Relaxed structures: P-6m2 MoP(0001) on Fm-3m Co2FeAl(100)

5 cells of MoP(0001) on 3 of Co2FeAl(100), with [10-10] along [001]; the film is strained by +4.9% and +0.9% in the plane and −1.7% along its normal. The learned potential PET-MAD placed the film on the substrate, for up to three pairs of terminations. DFT then relaxed up to 6 Å on each side of the interface, with the rest of the substrate held and the rest of the film rigid, and the same atoms of each slab alone.

The interface (15 Al, 30 Co, 15 Fe, 20 Mo and 20 P atoms), relaxed in r2SCAN+rVV10:
100
Lattice="3.9907 3.9907 0 -7.9814 3.9907 0 0 0 40.32" pbc="T T F"
Co -3.991 1.995 7.41
Co 0 1.995 7.41
Co -5.986 3.991 7.41
Co -1.995 3.991 7.41
Co 1.995 3.991 7.41
Co -3.991 5.986 7.41
Fe 0 0 8.821
Al -1.995 1.995 8.821
Al 1.995 1.995 8.821
Fe -3.991 3.991 8.821
Fe 0 3.991 8.821
Al -1.995 5.986 8.821
Co -3.991 1.995 10.232
Co 0 1.995 10.232
Co -5.986 3.991 10.232
Co -1.995 3.991 10.232
Co 1.995 3.991 10.232
Co -3.991 5.986 10.232
Al 0 0 11.643
Fe -1.995 1.995 11.643
Fe 1.995 1.995 11.643
Al -3.991 3.991 11.643
Al 0 3.991 11.643
Fe -1.995 5.986 11.643
Co -3.991 1.995 13.054
Co 0 1.995 13.054
Co -5.986 3.991 13.054
Co -1.995 3.991 13.054
Co 1.995 3.991 13.054
Co -3.991 5.986 13.054
Fe 0 0 14.465
Al -1.995 1.995 14.465
Al 1.995 1.995 14.465
Fe -3.991 3.991 14.465
Fe 0 3.991 14.465
Al -1.995 5.986 14.465
Co -3.99 1.996 15.882
Co 0.002 1.997 15.885
Co -5.986 3.99 15.884
Co -1.994 3.99 15.885
Co 1.996 3.993 15.887
Co -3.992 5.987 15.883
Fe -1.992 1.995 17.281
Fe 1.995 1.998 17.282
Al -3.984 3.997 17.275
Al -0.002 3.988 17.283
Al 3.988 3.987 17.282
Fe -1.994 5.987 17.279
Co -3.97 1.992 18.712
Co -0.026 2.002 18.737
Co -5.989 4.01 18.712
Co -2 4.005 18.746
Co 2.004 3.965 18.738
Co -3.977 5.981 18.748
Fe 0.014 0.014 20.097
Al -2.024 1.948 20.115
Al 1.943 1.964 20.115
Fe -4.021 3.96 20.064
Fe 0.015 4.003 20.1
Al -1.914 6.064 20.089
Mo -6.103 4.105 22.017
Mo 0.124 5.857 22.019
Mo -0.439 2.492 22.061
Mo 2.508 3.538 22.063
Mo -3.023 4.941 22.089
P -2.374 3.118 23.522
P -4.851 5.594 23.52
P 0.025 0.714 23.568
P 0.727 4.003 23.567
P -1.644 6.328 23.584
Mo -0.564 2.597 25.134
Mo 2.611 3.413 25.136
Mo -6.142 4.197 25.134
Mo -2.975 4.992 25.138
Mo 0.219 5.819 25.135
P -0.02 0.756 26.693
P -2.412 3.154 26.693
P 0.769 3.958 26.692
P -4.814 5.555 26.693
P -1.627 6.342 26.697
Mo -0.575 2.605 28.242
Mo 2.618 3.403 28.242
Mo -6.161 4.201 28.242
Mo -2.969 4.999 28.242
Mo 0.224 5.797 28.242
P -0.034 0.753 29.807
P -2.428 3.148 29.807
P 0.764 3.946 29.807
P -4.823 5.542 29.807
P -1.63 6.34 29.807
Mo -0.573 2.604 31.38
Mo 2.619 3.402 31.38
Mo -6.16 4.2 31.38
Mo -2.968 4.998 31.38
Mo 0.225 5.796 31.38
P -0.028 0.753 32.907
P -2.422 3.147 32.907
P 0.77 3.945 32.907
P -4.817 5.542 32.907
P -1.624 6.34 32.907

The strained slab of P-6m2 MoP(0001) alone (20 Mo and 20 P atoms), relaxed in r2SCAN+rVV10:
40
Lattice="3.9907 3.9907 0 -7.9814 3.9907 0 0 0 24" pbc="T T F"
Mo -0.561 2.61 6.656
Mo 2.633 3.407 6.657
Mo -6.148 4.208 6.657
Mo -2.956 5.004 6.656
Mo 0.238 5.803 6.656
P -0.003 0.774 8.011
P -2.397 3.169 8.01
P 0.796 3.966 8.008
P -4.791 5.562 8.011
P -1.6 6.361 8.008
Mo -0.553 2.619 9.659
Mo 2.639 3.417 9.659
Mo -6.14 4.215 9.659
Mo -2.947 5.013 9.659
Mo 0.245 5.812 9.659
P -0.004 0.775 11.198
P -2.399 3.169 11.198
P 0.794 3.967 11.198
P -4.793 5.564 11.199
P -1.6 6.362 11.198
Mo -0.553 2.62 12.765
Mo 2.64 3.419 12.765
Mo -6.14 4.217 12.765
Mo -2.947 5.015 12.765
Mo 0.245 5.813 12.765
P -0.012 0.769 14.33
P -2.407 3.163 14.33
P 0.786 3.962 14.33
P -4.801 5.558 14.33
P -1.609 6.356 14.33
Mo -0.552 2.619 15.903
Mo 2.641 3.418 15.903
Mo -6.139 4.216 15.903
Mo -2.946 5.014 15.903
Mo 0.246 5.812 15.903
P -0.006 0.768 17.43
P -2.401 3.163 17.43
P 0.792 3.961 17.43
P -4.795 5.557 17.43
P -1.603 6.355 17.43

The interface (15 Al, 30 Co, 15 Fe, 20 Mo and 20 P atoms), relaxed in r2SCAN+rVV10:
100
Lattice="3.9907 3.9907 0 -7.9814 3.9907 0 0 0 40.32" pbc="T T F"
Al 0 0 7.457
Fe -1.995 1.995 7.457
Fe 1.995 1.995 7.457
Al -3.991 3.991 7.457
Al 0 3.991 7.457
Fe -1.995 5.986 7.457
Co -3.991 1.995 8.867
Co 0 1.995 8.867
Co -5.986 3.991 8.867
Co -1.995 3.991 8.867
Co 1.995 3.991 8.867
Co -3.991 5.986 8.867
Fe 0 0 10.278
Al -1.995 1.995 10.278
Al 1.995 1.995 10.278
Fe -3.991 3.991 10.278
Fe 0 3.991 10.278
Al -1.995 5.986 10.278
Co -3.991 1.995 11.689
Co 0 1.995 11.689
Co -5.986 3.991 11.689
Co -1.995 3.991 11.689
Co 1.995 3.991 11.689
Co -3.991 5.986 11.689
Al 0 0 13.1
Fe -1.995 1.995 13.1
Fe 1.995 1.995 13.1
Al -3.991 3.991 13.1
Al 0 3.991 13.1
Fe -1.995 5.986 13.1
Co -3.991 1.995 14.511
Co 0 1.995 14.511
Co -5.986 3.991 14.511
Co -1.995 3.991 14.511
Co 1.995 3.991 14.511
Co -3.991 5.986 14.511
Al -1.996 1.996 15.917
Fe -7.98 3.99 15.92
Fe -3.991 3.991 15.921
Fe 0 3.992 15.918
Al -5.982 5.982 15.917
Al -1.999 5.99 15.919
Co 0.009 1.999 17.329
Co -5.981 3.991 17.343
Co -1.995 3.999 17.334
Co 1.995 3.982 17.334
Co -3.992 5.982 17.343
Co -0.007 5.987 17.335
Fe -1.992 2.001 18.682
Al -7.969 3.984 18.72
Al -3.993 4 18.748
Fe 1.987 1.993 18.775
Al 0.005 3.992 18.756
Fe -1.996 5.981 18.765
Co -3.933 2.027 20.146
Co -0.068 1.957 20.137
Co 2.051 4.062 20.135
Co -2.023 3.937 20.152
Co -5.988 3.951 20.2
Co -4.016 6.017 20.2
Mo -2.061 2.024 21.858
Mo 1.139 2.846 21.95
Mo -4.239 4.274 21.855
Mo -1.425 5.441 21.907
Mo -3.831 7.834 21.853
P -0.732 3.505 23.364
P -6.234 5.01 23.375
P -3.183 5.919 23.419
P -3.874 2.58 23.47
P 2.433 4.263 23.477
Mo -2.047 2.12 24.998
Mo 1.112 2.895 24.998
Mo -4.447 4.493 24.976
Mo -1.291 5.303 24.994
Mo -3.666 7.72 24.984
P -6.298 5.051 26.546
P -3.127 5.859 26.549
P -3.913 2.65 26.554
P -0.717 3.468 26.553
P 2.465 4.251 26.552
Mo -2.069 2.109 28.096
Mo 1.123 2.907 28.096
Mo -4.464 4.504 28.096
Mo -1.271 5.302 28.096
Mo -3.666 7.696 28.096
P -3.923 2.652 29.661
P -0.73 3.45 29.661
P 2.462 4.248 29.661
P -6.317 5.047 29.661
P -3.125 5.845 29.661
Mo -2.068 2.108 31.234
Mo 1.124 2.906 31.234
Mo -4.463 4.503 31.234
Mo -1.27 5.301 31.234
Mo -3.665 7.695 31.234
P -3.917 2.652 32.761
P -0.725 3.45 32.761
P 2.468 4.248 32.761
P -6.312 5.046 32.761
P -3.119 5.844 32.761
